Relaxed crystal structures

CdMnI4 (C2/m), relaxed in r2SCAN+U+rVV10:
{"group": "C2/m", "cell": {"a": 15.558, "b": 4.194, "c": 7.279, "beta": 117.92}, "sites": [["Cd", "2a", 0, 0, 0], ["Mn", "2d", 0, 0.5, 0.5], ["I", "4i", 0.1224, 0, 0.7827], ["I", "4i", 0.3761, 0, 0.7031]]}

MnWI5 (C2/m), relaxed in r2SCAN+U+rVV10:
{"group": "C2/m", "cell": {"a": 7.089, "b": 22.294, "c": 6.764, "beta": 94.37}, "sites": [["W", "2a", 0, 0, 0], ["W", "2c", 0, 0, 0.5], ["Mn", "4g", 0, 0.2378, 0], ["I", "4i", 0.3166, 0, 0.2734], ["I", "8j", 0.8318, 0.0864, 0.2377], ["I", "8j", 0.2961, 0.1934, 0.2433]]}

CdMnWI7 (C2/m), relaxed in r2SCAN+U+rVV10:
{"group": "C2/m", "cell": {"a": 7.182, "b": 30.051, "c": 6.791, "beta": 92.72}, "sites": [["W", "2a", 0, 0, 0], ["W", "2c", 0, 0, 0.5], ["Cd", "4g", 0, 0.157, 0], ["Mn", "4g", 0, 0.2918, 0], ["I", "4i", 0.312, 0, 0.2654], ["I", "8j", 0.8326, 0.0639, 0.2425], ["I", "8j", 0.3259, 0.1411, 0.2348], ["I", "8j", 0.8227, 0.2192, 0.2559]]}

CdMnWI7 (C2), relaxed in r2SCAN+U+rVV10:
{"group": "C2", "cell": {"a": 7.191, "b": 30.019, "c": 6.784, "beta": 92.55}, "sites": [["W", "2a", 0, 0, 0], ["W", "2b", 0, -0.0003, 0.5], ["Cd", "2a", 0, 0.1585, 0], ["Cd", "2a", 0, 0.7098, 0], ["Mn", "2a", 0, 0.2962, 0], ["Mn", "2a", 0, 0.8447, 0], ["I", "4c", 0.3117, 0.0002, 0.2645], ["I", "4c", 0.8325, 0.0638, 0.2434], ["I", "4c", 0.832, 0.9359, 0.2423], ["I", "4c", 0.3197, 0.141, 0.239], ["I", "4c", 0.3176, 0.8612, 0.2321], ["I", "4c", 0.8289, 0.222, 0.2569], ["I", "4c", 0.824, 0.787, 0.256]]}

CdMnWI7 (C2/m), relaxed in r2SCAN+U+rVV10:
{"group": "C2/m", "cell": {"a": 7.2, "b": 29.109, "c": 6.817, "beta": 89.82}, "sites": [["W", "4g", 0, 0.43, 0], ["Mn", "4g", 0, 0.1375, 0], ["Cd", "4g", 0, 0.2848, 0], ["I", "4i", 0.3443, 0, 0.2338], ["I", "8j", 0.8191, 0.0716, 0.2402], ["I", "8j", 0.3344, 0.1385, 0.2438], ["I", "8j", 0.8386, 0.212, 0.2495]]}
